Relaxed structures from a DFT study of these cases:
- Al in place of one N atom in the top plane of the N-terminated ε-TaN(10-11) surface
- Al in place of one N atom 0.8 Å below the N-terminated ε-TaN(10-11) surface
- Al in place of one N atom 2.4 Å below the N-terminated ε-TaN(10-11) surface
- Al in place of one N atom 4.8 Å below the N-terminated ε-TaN(10-11) surface

They can include metastable forms, forms that only their symmetry keeps from distorting, and reference structures, such as a clean host or a free molecule. Many lattices were held, and may come from another functional. Learned potentials proposed many of the starting structures, and made any amorphous part.

A slab (45 N and 45 Ta atoms), relaxed in rev-vdW-DF2 with the first 33 atoms held:
90
Lattice="9.488 0 0 -3.4012 8.8574 0 0 0 25.2" pbc="T T F"
N 0.359 2.33 5.5
N 5.551 5.282 5.5
N 1.255 8.235 5.5
Ta 6.535 0.306 6.053
Ta 2.239 3.258 6.053
Ta -2.057 6.211 6.053
Ta 0.359 0.523 6.462
N 7.238 2.316 6.462
Ta 5.551 3.475 6.462
N 2.942 5.268 6.462
Ta 1.254 6.428 6.462
N -1.355 8.221 6.462
Ta 3.671 0.74 6.87
Ta -0.625 3.692 6.87
Ta 4.566 6.645 6.87
N 3.864 2.828 7.423
N -0.433 5.78 7.423
N 4.759 8.732 7.423
N 5.551 0.68 7.949
N 1.254 3.633 7.949
N 6.446 6.585 7.949
Ta 7.431 1.608 8.502
Ta 3.134 4.561 8.502
Ta -1.162 7.513 8.502
N 2.942 0.666 8.91
Ta 1.254 1.825 8.91
N -1.355 3.619 8.91
Ta 6.446 4.778 8.91
N 3.837 6.571 8.91
Ta 2.15 7.73 8.91
Ta 4.566 2.043 9.318
Ta 0.27 4.995 9.318
Ta 5.462 7.948 9.318
N -0.429 1.179 9.877
N 4.763 4.131 9.877
N 0.467 7.084 9.878
N 6.445 1.98 10.405
N 2.149 4.932 10.405
N -2.147 7.885 10.405
Ta 8.327 2.915 10.951
Ta 4.031 5.867 10.951
Ta -0.265 8.82 10.951
Ta 6.449 0.175 11.36
N 3.838 1.972 11.367
Ta 2.153 3.128 11.36
N -0.459 4.924 11.367
Ta -2.144 6.08 11.36
N 4.733 7.877 11.367
Ta 0.273 0.397 11.776
Ta 5.464 3.349 11.776
Ta 1.168 6.302 11.776
N 0.466 2.488 12.322
N 5.658 5.44 12.322
N 1.362 8.393 12.322
N 2.155 0.335 12.85
N 7.346 3.288 12.85
N 3.05 6.24 12.85
Ta 4.032 1.267 13.419
Ta -0.264 4.219 13.419
Ta 4.927 7.172 13.419
N 9.034 0.314 13.814
Ta 7.354 1.476 13.807
N 4.738 3.266 13.814
Ta 3.057 4.429 13.808
N 0.442 6.219 13.814
Ta -1.239 7.381 13.808
Ta 1.163 1.697 14.227
Ta 6.355 4.649 14.227
Ta 2.058 7.602 14.227
N 5.657 0.838 14.758
N 1.361 3.791 14.758
N 6.552 6.743 14.758
N 3.039 1.599 15.298
N -1.258 4.551 15.298
N 3.934 7.504 15.298
Ta 4.947 2.641 15.896
Ta 0.651 5.594 15.896
Ta 5.842 8.546 15.895
Ta 8.18 2.704 16.23
Ta 3.883 5.657 16.23
Ta -0.414 8.609 16.23
N 0.434 1.677 16.285
N 5.626 4.629 16.285
N 1.33 7.582 16.284
Ta 6.376 0.135 16.557
Ta 2.079 3.088 16.557
Ta -2.217 6.04 16.558
N 6.524 2.035 17.118
N 2.228 4.988 17.118
N -2.07 7.94 17.118

A slab (45 N and 45 Ta atoms), relaxed in rev-vdW-DF2 with the first 33 atoms held:
90
Lattice="9.488 0 0 -3.4012 8.8574 0 0 0 25.2" pbc="T T F"
N 0.359 2.33 5.5
N 5.551 5.282 5.5
N 1.255 8.235 5.5
Ta 6.535 0.306 6.053
Ta 2.239 3.258 6.053
Ta -2.057 6.211 6.053
Ta 0.359 0.523 6.462
N 7.238 2.316 6.462
Ta 5.551 3.475 6.462
N 2.942 5.268 6.462
Ta 1.254 6.428 6.462
N -1.355 8.221 6.462
Ta 3.671 0.74 6.87
Ta -0.625 3.692 6.87
Ta 4.566 6.645 6.87
N 3.864 2.828 7.423
N -0.433 5.78 7.423
N 4.759 8.732 7.423
N 5.551 0.68 7.949
N 1.254 3.633 7.949
N 6.446 6.585 7.949
Ta 7.431 1.608 8.502
Ta 3.134 4.561 8.502
Ta -1.162 7.513 8.502
N 2.942 0.666 8.91
Ta 1.254 1.825 8.91
N -1.355 3.619 8.91
Ta 6.446 4.778 8.91
N 3.837 6.571 8.91
Ta 2.15 7.73 8.91
Ta 4.566 2.043 9.318
Ta 0.27 4.995 9.318
Ta 5.462 7.948 9.318
N -0.427 1.178 9.879
N 4.76 4.133 9.875
N 0.468 7.084 9.879
N 6.446 1.983 10.403
N 2.149 4.932 10.406
N -2.145 7.884 10.41
Ta 8.328 2.915 10.947
Ta 4.029 5.873 10.947
Ta -0.266 8.816 10.956
Ta 6.452 0.182 11.367
N 3.831 1.969 11.366
Ta 2.146 3.127 11.364
N -0.45 4.924 11.368
Ta -2.138 6.077 11.36
N 4.734 7.885 11.364
Ta 0.276 0.395 11.783
Ta 5.458 3.347 11.765
Ta 1.174 6.3 11.78
N 0.462 2.489 12.326
N 5.652 5.451 12.299
N 1.365 8.388 12.326
N 7.333 3.302 12.814
N 3.055 6.24 12.846
N 2.155 0.314 12.868
Ta 4.031 1.256 13.415
Ta -0.279 4.217 13.427
Ta 4.929 7.186 13.415
N 9.031 0.337 13.825
Ta 7.351 1.509 13.802
N 4.726 3.263 13.8
Ta 3.041 4.431 13.815
N 0.471 6.192 13.829
Ta -1.23 7.337 13.833
Ta 1.159 1.711 14.233
Ta 6.339 4.658 14.187
Ta 2.074 7.601 14.23
N 5.674 0.844 14.758
N 1.334 3.803 14.807
N 6.517 6.754 14.755
N 3.048 1.586 15.278
N 3.956 7.519 15.303
Ta 4.982 2.639 15.865
Ta 0.718 5.55 15.918
Ta 5.865 8.558 15.89
N 5.665 4.611 16.219
Ta 3.923 5.654 16.211
Ta -0.39 8.603 16.217
N 0.43 1.723 16.314
Ta 8.212 2.832 16.289
N 1.36 7.553 16.296
Ta -2.167 5.95 16.546
Ta 6.413 0.158 16.561
Ta 2.176 3.047 16.569
N 6.577 2.052 17.11
N -0.77 4.636 17.127
N 2.323 4.937 17.147
N -2.019 7.888 17.097

A slab (1 Al, 44 N and 45 Ta atoms), relaxed in rev-vdW-DF2 with the first 33 atoms held:
90
Lattice="9.488 0 0 -3.4012 8.8574 0 0 0 25.2" pbc="T T F"
N 0.359 2.33 5.5
N 5.551 5.282 5.5
N 1.255 8.235 5.5
Ta 6.535 0.306 6.053
Ta 2.239 3.258 6.053
Ta -2.057 6.211 6.053
Ta 0.359 0.523 6.462
N 7.238 2.316 6.462
Ta 5.551 3.475 6.462
N 2.942 5.268 6.462
Ta 1.254 6.428 6.462
N -1.355 8.221 6.462
Ta 3.671 0.74 6.87
Ta -0.625 3.692 6.87
Ta 4.566 6.645 6.87
N 3.864 2.828 7.423
N -0.433 5.78 7.423
N 4.759 8.732 7.423
N 5.551 0.68 7.949
N 1.254 3.633 7.949
N 6.446 6.585 7.949
Ta 7.431 1.608 8.502
Ta 3.134 4.561 8.502
Ta -1.162 7.513 8.502
N 2.942 0.666 8.91
Ta 1.254 1.825 8.91
N -1.355 3.619 8.91
Ta 6.446 4.778 8.91
N 3.837 6.571 8.91
Ta 2.15 7.73 8.91
Ta 4.566 2.043 9.318
Ta 0.27 4.995 9.318
Ta 5.462 7.948 9.318
N -0.43 1.181 9.875
N 4.763 4.13 9.877
N 0.467 7.083 9.88
N 6.446 1.982 10.405
N 2.146 4.931 10.405
N -2.143 7.884 10.403
Ta 4.025 5.863 10.947
Ta 8.328 2.921 10.955
Ta -0.261 8.821 10.951
Ta 6.447 0.178 11.359
N 3.842 1.973 11.372
Ta 2.154 3.128 11.365
N -0.458 4.924 11.381
Ta -2.139 6.082 11.361
N 4.729 7.875 11.357
Ta 0.28 0.398 11.761
Ta 5.466 3.351 11.777
Ta 1.164 6.299 11.782
N 0.468 2.491 12.323
N 5.657 5.438 12.318
N 1.364 8.391 12.328
N 2.162 0.336 12.848
N 7.348 3.294 12.857
N 3.04 6.232 12.854
Ta 4.045 1.269 13.428
Ta -0.261 4.214 13.448
Ta 4.914 7.162 13.389
N 9.039 0.317 13.769
Ta 7.37 1.484 13.8
N 4.742 3.276 13.817
Ta 3.043 4.421 13.821
N 0.437 6.216 13.833
Ta -1.243 7.388 13.818
Ta 1.187 1.684 14.217
Ta 6.351 4.658 14.237
Ta 2.058 7.61 14.232
N 6.525 6.727 14.701
N 5.684 0.845 14.765
N 1.352 3.773 14.785
N 3.081 1.587 15.313
N 3.92 7.508 15.285
N -1.26 4.584 15.378
Ta 5.796 8.48 15.804
Ta 4.981 2.647 15.889
Ta 0.676 5.598 15.916
N 0.468 1.574 16.228
Ta 8.219 2.696 16.239
Ta 3.9 5.665 16.237
Ta -0.397 8.59 16.23
N 5.632 4.641 16.304
N 1.334 7.598 16.286
Ta -2.265 6.128 16.521
Ta 6.388 0.146 16.567
Ta 2.122 3.045 16.619
N 6.555 2.054 17.117
N 2.262 4.976 17.128
Al 1.01 0.817 18.024

A slab (1 Al, 44 N and 45 Ta atoms), relaxed in rev-vdW-DF2 with the first 33 atoms held:
90
Lattice="9.488 0 0 -3.4012 8.8574 0 0 0 25.2" pbc="T T F"
N 0.359 2.33 5.5
N 5.551 5.282 5.5
N 1.255 8.235 5.5
Ta 6.535 0.306 6.053
Ta 2.239 3.258 6.053
Ta -2.057 6.211 6.053
Ta 0.359 0.523 6.462
N 7.238 2.316 6.462
Ta 5.551 3.475 6.462
N 2.942 5.268 6.462
Ta 1.254 6.428 6.462
N -1.355 8.221 6.462
Ta 3.671 0.74 6.87
Ta -0.625 3.692 6.87
Ta 4.566 6.645 6.87
N 3.864 2.828 7.423
N -0.433 5.78 7.423
N 4.759 8.732 7.423
N 5.551 0.68 7.949
N 1.254 3.633 7.949
N 6.446 6.585 7.949
Ta 7.431 1.608 8.502
Ta 3.134 4.561 8.502
Ta -1.162 7.513 8.502
N 2.942 0.666 8.91
Ta 1.254 1.825 8.91
N -1.355 3.619 8.91
Ta 6.446 4.778 8.91
N 3.837 6.571 8.91
Ta 2.15 7.73 8.91
Ta 4.566 2.043 9.318
Ta 0.27 4.995 9.318
Ta 5.462 7.948 9.318
N -0.429 1.181 9.874
N 4.762 4.13 9.877
N 0.466 7.082 9.879
N 6.448 1.981 10.406
N 2.146 4.933 10.406
N -2.143 7.884 10.401
Ta 4.024 5.865 10.946
Ta -0.261 8.82 10.949
Ta 8.33 2.918 10.957
Ta 6.446 0.176 11.361
N 3.842 1.974 11.37
Ta 2.157 3.132 11.369
N -0.462 4.924 11.38
Ta -2.146 6.08 11.357
N 4.73 7.878 11.353
Ta 0.283 0.399 11.76
Ta 5.466 3.35 11.778
Ta 1.16 6.3 11.783
N 0.471 2.494 12.327
N 5.652 5.435 12.314
N 1.362 8.392 12.326
N 2.166 0.334 12.842
N 7.351 3.288 12.859
N 3.037 6.239 12.852
Ta 4.05 1.272 13.422
Ta -0.263 4.22 13.45
Ta 4.908 7.167 13.388
N 9.043 0.316 13.764
Ta 7.365 1.476 13.816
N 4.74 3.278 13.826
Ta 3.045 4.43 13.811
N 0.428 6.226 13.831
Ta -1.256 7.385 13.824
Ta 1.195 1.68 14.218
Ta 6.359 4.651 14.226
Ta 2.046 7.627 14.236
N 6.509 6.719 14.713
N 5.671 0.841 14.778
N 1.36 3.788 14.779
N 3.921 7.502 15.249
N 3.08 1.585 15.309
N -1.258 4.564 15.379
Ta 5.835 8.524 15.795
Ta 4.974 2.625 15.886
Ta 0.652 5.609 15.926
Ta 8.237 2.678 16.23
N 5.605 4.617 16.249
Ta -0.47 8.573 16.19
N 0.52 1.582 16.298
Ta 3.9 5.703 16.311
N 1.275 7.619 16.261
Ta 6.464 0.072 16.611
Ta 2.085 3.082 16.567
Ta 7.123 6.089 16.582
N 6.581 2.018 17.109
N 2.205 4.974 17.142
Al 5.084 7.405 18.141

A slab (1 Al, 44 N and 45 Ta atoms), relaxed in rev-vdW-DF2 with the first 33 atoms held:
90
Lattice="9.488 0 0 -3.4012 8.8574 0 0 0 25.2" pbc="T T F"
N 0.359 2.33 5.5
N 5.551 5.282 5.5
N 1.255 8.235 5.5
Ta 6.535 0.306 6.053
Ta 2.239 3.258 6.053
Ta -2.057 6.211 6.053
Ta 0.359 0.523 6.462
N 7.238 2.316 6.462
Ta 5.551 3.475 6.462
N 2.942 5.268 6.462
Ta 1.254 6.428 6.462
N -1.355 8.221 6.462
Ta 3.671 0.74 6.87
Ta -0.625 3.692 6.87
Ta 4.566 6.645 6.87
N 3.864 2.828 7.423
N -0.433 5.78 7.423
N 4.759 8.732 7.423
N 5.551 0.68 7.949
N 1.254 3.633 7.949
N 6.446 6.585 7.949
Ta 7.431 1.608 8.502
Ta 3.134 4.561 8.502
Ta -1.162 7.513 8.502
N 2.942 0.666 8.91
Ta 1.254 1.825 8.91
N -1.355 3.619 8.91
Ta 6.446 4.778 8.91
N 3.837 6.571 8.91
Ta 2.15 7.73 8.91
Ta 4.566 2.043 9.318
Ta 0.27 4.995 9.318
Ta 5.462 7.948 9.318
N -0.429 1.178 9.88
N 4.761 4.133 9.875
N 0.468 7.082 9.878
N 6.448 1.98 10.401
N 2.15 4.934 10.407
N -2.15 7.883 10.408
Ta 8.331 2.918 10.949
Ta -0.27 8.815 10.945
Ta 4.032 5.871 10.957
Ta 6.455 0.176 11.36
N 3.834 1.967 11.354
Ta 2.15 3.13 11.359
N -0.457 4.929 11.369
Ta -2.148 6.079 11.368
N 4.734 7.874 11.381
Ta 0.266 0.393 11.783
Ta 5.467 3.347 11.759
Ta 1.173 6.304 11.78
N 0.466 2.49 12.326
N 5.655 5.438 12.331
N 1.37 8.389 12.317
N 2.14 0.328 12.847
N 7.355 3.302 12.845
N 3.057 6.242 12.866
Ta 4.02 1.246 13.382
Ta -0.26 4.232 13.423
Ta 4.932 7.163 13.456
N 4.738 3.235 13.747
N 9.027 0.315 13.836
Ta 7.355 1.494 13.814
Ta 3.087 4.428 13.802
N 0.442 6.242 13.813
Ta -1.262 7.38 13.821
Ta 1.148 1.705 14.229
Ta 6.357 4.632 14.231
Ta 2.072 7.61 14.245
N 5.653 0.834 14.732
N 1.379 3.811 14.748
N 6.534 6.719 14.814
N 3.009 1.605 15.261
N -1.237 4.605 15.288
N 3.946 7.485 15.394
Ta 4.842 2.614 15.779
Ta 0.685 5.633 15.885
Ta 5.834 8.561 15.925
Ta 4.003 5.56 16.25
Ta -0.413 8.643 16.23
N 0.431 1.709 16.283
Ta 8.188 2.777 16.253
N 1.338 7.625 16.293
Ta 2.077 3.126 16.542
Ta 6.345 0.216 16.551
Ta -2.102 6.079 16.613
N 2.29 5.052 17.075
N 6.409 2.198 17.16
N -2.055 7.986 17.157
Al 6.002 4.039 17.75

A slab (1 Al, 44 N and 45 Ta atoms), relaxed in rev-vdW-DF2 with the first 33 atoms held:
90
Lattice="9.488 0 0 -3.4012 8.8574 0 0 0 25.2" pbc="T T F"
N 0.359 2.33 5.5
N 5.551 5.282 5.5
N 1.255 8.235 5.5
Ta 6.535 0.306 6.053
Ta 2.239 3.258 6.053
Ta -2.057 6.211 6.053
Ta 0.359 0.523 6.462
N 7.238 2.316 6.462
Ta 5.551 3.475 6.462
N 2.942 5.268 6.462
Ta 1.254 6.428 6.462
N -1.355 8.221 6.462
Ta 3.671 0.74 6.87
Ta -0.625 3.692 6.87
Ta 4.566 6.645 6.87
N 3.864 2.828 7.423
N -0.433 5.78 7.423
N 4.759 8.732 7.423
N 5.551 0.68 7.949
N 1.254 3.633 7.949
N 6.446 6.585 7.949
Ta 7.431 1.608 8.502
Ta 3.134 4.561 8.502
Ta -1.162 7.513 8.502
N 2.942 0.666 8.91
Ta 1.254 1.825 8.91
N -1.355 3.619 8.91
Ta 6.446 4.778 8.91
N 3.837 6.571 8.91
Ta 2.15 7.73 8.91
Ta 4.566 2.043 9.318
Ta 0.27 4.995 9.318
Ta 5.462 7.948 9.318
N -0.43 1.181 9.88
N 4.762 4.13 9.88
N 0.47 7.08 9.877
N 6.447 1.987 10.411
N 2.146 4.932 10.405
N -2.144 7.881 10.407
Ta 4.023 5.864 10.947
Ta -0.248 8.81 10.949
Ta 8.321 2.923 10.952
Ta 2.152 3.12 11.345
N 4.731 7.882 11.339
Ta 6.458 0.189 11.372
N 3.845 1.967 11.374
N -0.463 4.933 11.371
Ta -2.16 6.078 11.371
Ta 0.273 0.38 11.782
Ta 5.468 3.356 11.784
Ta 1.168 6.305 11.779
N 0.451 2.483 12.278
N 5.635 5.439 12.308
N 1.388 8.388 12.337
N 2.194 0.275 12.834
N 7.356 3.29 12.881
N 3.036 6.226 12.86
Ta 4.069 1.25 13.429
Ta -0.254 4.21 13.419
Ta 4.901 7.203 13.358
N 4.741 3.303 13.802
Ta 3.02 4.414 13.807
N 0.428 6.235 13.806
Ta -1.295 7.336 13.83
N 9.064 0.317 13.877
Ta 7.38 1.491 13.866
Ta 1.256 1.696 14.114
Ta 6.397 4.734 14.235
Ta 2.08 7.594 14.265
N 5.664 0.844 14.773
N 1.324 3.721 14.762
N 3.076 1.585 15.32
N -1.198 4.548 15.335
N 3.984 7.408 15.498
Al 5.756 6.801 15.75
Ta 4.892 2.72 15.87
Ta 0.676 5.623 15.894
Ta -0.179 0.569 16.126
Ta -0.568 8.506 16.159
N 5.614 4.855 16.291
Ta 3.59 5.398 16.312
N 1.33 7.624 16.289
Ta 6.329 0.209 16.566
Ta 1.874 2.84 16.576
Ta 7.932 2.941 16.628
Ta -1.81 5.837 16.813
N -2.567 7.796 16.916
N 1.997 4.792 17.222
N 6.247 2.073 17.274
N 0.121 2.205 17.361

A slab (1 Al, 44 N and 45 Ta atoms), relaxed in rev-vdW-DF2 with the first 33 atoms held:
90
Lattice="9.488 0 0 -3.4012 8.8574 0 0 0 25.2" pbc="T T F"
N 0.359 2.33 5.5
N 5.551 5.282 5.5
N 1.255 8.235 5.5
Ta 6.535 0.306 6.053
Ta 2.239 3.258 6.053
Ta -2.057 6.211 6.053
Ta 0.359 0.523 6.462
N 7.238 2.316 6.462
Ta 5.551 3.475 6.462
N 2.942 5.268 6.462
Ta 1.254 6.428 6.462
N -1.355 8.221 6.462
Ta 3.671 0.74 6.87
Ta -0.625 3.692 6.87
Ta 4.566 6.645 6.87
N 3.864 2.828 7.423
N -0.433 5.78 7.423
N 4.759 8.732 7.423
N 5.551 0.68 7.949
N 1.254 3.633 7.949
N 6.446 6.585 7.949
Ta 7.431 1.608 8.502
Ta 3.134 4.561 8.502
Ta -1.162 7.513 8.502
N 2.942 0.666 8.91
Ta 1.254 1.825 8.91
N -1.355 3.619 8.91
Ta 6.446 4.778 8.91
N 3.837 6.571 8.91
Ta 2.15 7.73 8.91
Ta 4.566 2.043 9.318
Ta 0.27 4.995 9.318
Ta 5.462 7.948 9.318
N -0.429 1.178 9.885
N 4.769 4.134 9.879
N 0.469 7.08 9.868
N 6.442 1.982 10.406
N 2.155 4.916 10.4
N -2.153 7.886 10.404
Ta -0.255 8.838 10.922
Ta 8.318 2.912 10.96
Ta 4.042 5.862 10.961
Ta 6.451 0.177 11.361
N 3.841 1.988 11.356
Ta 2.141 3.119 11.364
N -0.459 4.911 11.373
Ta -2.149 6.077 11.376
N 4.731 7.872 11.375
Ta 0.248 0.39 11.791
Ta 5.46 3.355 11.789
Ta 1.194 6.285 11.754
N 0.45 2.484 12.34
N 1.361 8.39 12.304
N 5.655 5.432 12.369
N 2.148 0.427 12.78
N 7.338 3.283 12.868
N 3.047 6.227 12.85
Ta 4.019 1.271 13.406
Ta -0.284 4.192 13.453
Ta 4.885 7.186 13.462
Ta -0.992 7.441 13.535
Ta 7.294 1.48 13.834
N 4.724 3.253 13.827
Ta 3.048 4.416 13.814
N 0.516 6.137 13.797
N 8.958 0.332 13.877
Ta 2.023 7.59 14.225
Ta 1.124 1.663 14.26
Ta 6.369 4.585 14.313
N 5.596 0.817 14.777
N 1.361 3.752 14.764
Al -2.66 6.963 15.135
N 2.981 1.518 15.318
N 3.815 7.51 15.34
N -1.241 4.432 15.421
Ta 4.856 2.597 15.908
Ta 0.635 5.545 15.908
Ta -0.628 8.446 16.13
Ta 5.514 8.759 16.051
Ta 3.893 5.639 16.209
N 1.183 7.561 16.263
N 0.45 1.693 16.423
Ta 8.082 2.619 16.354
N 5.591 4.512 16.379
Ta 6.211 0.116 16.613
Ta 2.079 3.067 16.571
Ta 7.304 5.549 17.003
N -2.329 7.586 17.029
N 2.23 4.988 17.105
N 6.358 2.002 17.199

A slab (1 Al, 44 N and 45 Ta atoms), relaxed in rev-vdW-DF2 with the first 33 atoms held:
90
Lattice="9.488 0 0 -3.4012 8.8574 0 0 0 25.2" pbc="T T F"
N 0.359 2.33 5.5
N 5.551 5.282 5.5
N 1.255 8.235 5.5
Ta 6.535 0.306 6.053
Ta 2.239 3.258 6.053
Ta -2.057 6.211 6.053
Ta 0.359 0.523 6.462
N 7.238 2.316 6.462
Ta 5.551 3.475 6.462
N 2.942 5.268 6.462
Ta 1.254 6.428 6.462
N -1.355 8.221 6.462
Ta 3.671 0.74 6.87
Ta -0.625 3.692 6.87
Ta 4.566 6.645 6.87
N 3.864 2.828 7.423
N -0.433 5.78 7.423
N 4.759 8.732 7.423
N 5.551 0.68 7.949
N 1.254 3.633 7.949
N 6.446 6.585 7.949
Ta 7.431 1.608 8.502
Ta 3.134 4.561 8.502
Ta -1.162 7.513 8.502
N 2.942 0.666 8.91
Ta 1.254 1.825 8.91
N -1.355 3.619 8.91
Ta 6.446 4.778 8.91
N 3.837 6.571 8.91
Ta 2.15 7.73 8.91
Ta 4.566 2.043 9.318
Ta 0.27 4.995 9.318
Ta 5.462 7.948 9.318
N -0.427 1.179 9.879
N 4.761 4.128 9.876
N 0.467 7.087 9.875
N 6.449 1.985 10.403
N 2.145 4.935 10.405
N -2.144 7.881 10.413
Ta 4.028 5.863 10.941
Ta 8.333 2.92 10.954
Ta -0.267 8.817 10.958
Ta 6.461 0.18 11.351
N 3.834 1.97 11.37
Ta 2.151 3.127 11.358
N -0.463 4.937 11.369
Ta -2.157 6.086 11.391
N 4.739 7.873 11.352
Ta 0.284 0.385 11.777
Ta 5.461 3.349 11.779
Ta 1.159 6.313 11.771
N 0.474 2.484 12.33
N 5.636 5.413 12.299
N 1.372 8.409 12.305
N 7.352 3.301 12.847
N 3.038 6.244 12.833
N 2.171 0.28 12.893
Ta 4.038 1.275 13.424
Ta -0.268 4.24 13.419
Ta 4.952 7.147 13.383
N 9.073 0.28 13.807
Ta 7.401 1.489 13.793
N 4.734 3.29 13.823
Ta 3.042 4.438 13.797
N 0.394 6.285 13.802
Ta -1.329 7.378 13.939
Ta 1.182 1.68 14.231
Ta 6.364 4.676 14.223
Ta 2.079 7.624 14.198
N 5.697 0.876 14.722
N 1.353 3.783 14.755
N 3.966 7.535 15.227
N 3.057 1.624 15.319
N -1.268 4.628 15.265
Ta 5.777 8.551 15.839
Ta 4.943 2.644 15.892
Ta 0.675 5.595 15.872
Ta 8.236 2.783 16.215
N 5.562 4.629 16.216
Ta 3.875 5.71 16.213
N 1.462 7.593 16.235
N 0.449 1.615 16.296
Ta -0.226 8.647 16.324
Ta 6.43 0.191 16.516
Ta 2.066 3.091 16.562
Al 6.76 6.056 16.763
N 6.58 2.099 17.085
N 2.25 4.993 17.156
N -0.898 7.974 18.056
Ta -0.524 6.194 18.253

A slab (1 Al, 44 N and 45 Ta atoms), relaxed in rev-vdW-DF2 with the first 33 atoms held:
90
Lattice="9.488 0 0 -3.4012 8.8574 0 0 0 25.2" pbc="T T F"
N 0.359 2.33 5.5
N 5.551 5.282 5.5
N 1.255 8.235 5.5
Ta 6.535 0.306 6.053
Ta 2.239 3.258 6.053
Ta -2.057 6.211 6.053
Ta 0.359 0.523 6.462
N 7.238 2.316 6.462
Ta 5.551 3.475 6.462
N 2.942 5.268 6.462
Ta 1.254 6.428 6.462
N -1.355 8.221 6.462
Ta 3.671 0.74 6.87
Ta -0.625 3.692 6.87
Ta 4.566 6.645 6.87
N 3.864 2.828 7.423
N -0.433 5.78 7.423
N 4.759 8.732 7.423
N 5.551 0.68 7.949
N 1.254 3.633 7.949
N 6.446 6.585 7.949
Ta 7.431 1.608 8.502
Ta 3.134 4.561 8.502
Ta -1.162 7.513 8.502
N 2.942 0.666 8.91
Ta 1.254 1.825 8.91
N -1.355 3.619 8.91
Ta 6.446 4.778 8.91
N 3.837 6.571 8.91
Ta 2.15 7.73 8.91
Ta 4.566 2.043 9.318
Ta 0.27 4.995 9.318
Ta 5.462 7.948 9.318
N -0.436 1.17 9.899
N 4.762 4.13 9.895
N 0.461 7.092 9.885
N 6.435 1.965 10.407
N 2.146 5.042 10.35
N -2.151 7.872 10.402
Ta 8.267 2.968 10.961
Ta 4.02 5.878 10.961
Ta -0.28 8.794 10.979
Ta 2.442 3.197 11.059
Ta 6.435 0.169 11.383
N 3.921 1.885 11.384
N -0.524 4.965 11.391
Ta -2.198 6.085 11.381
N 4.698 7.85 11.397
Ta 5.446 3.327 11.809
Ta 1.121 6.296 11.804
Ta 0.273 0.282 11.854
N 5.604 5.419 12.364
N 1.352 8.369 12.351
Al 0.733 2.638 12.51
N 2.147 0.241 12.936
N 7.263 3.311 12.903
N 2.983 6.185 12.886
Ta 3.998 1.216 13.479
Ta 4.856 7.115 13.485
Ta -0.501 4.378 13.56
Ta 7.382 1.472 13.839
Ta 2.918 4.348 13.831
N 8.998 0.195 13.912
N 4.63 3.231 13.856
N 0.42 6.237 13.887
Ta -1.295 7.329 13.9
Ta 6.226 4.621 14.303
Ta 2.012 7.581 14.272
Ta 1.146 1.424 14.518
N 5.652 0.824 14.782
N 1.238 3.715 14.863
N 6.47 6.69 14.857
N 3.052 1.53 15.445
N 3.855 7.447 15.353
N -1.374 4.529 15.467
Ta 4.889 2.603 15.954
Ta 0.597 5.573 15.982
Ta 5.732 8.455 16.034
Ta 8.127 2.637 16.31
Ta 3.784 5.62 16.289
Ta -0.497 8.519 16.349
N 5.507 4.595 16.356
N 1.285 7.557 16.356
N 0.369 1.608 16.522
Ta 6.31 0.101 16.604
Ta 2.001 3.063 16.65
Ta 7.155 5.986 16.666
N 6.459 2.001 17.181
N 2.137 4.957 17.214
N -2.165 7.871 17.253
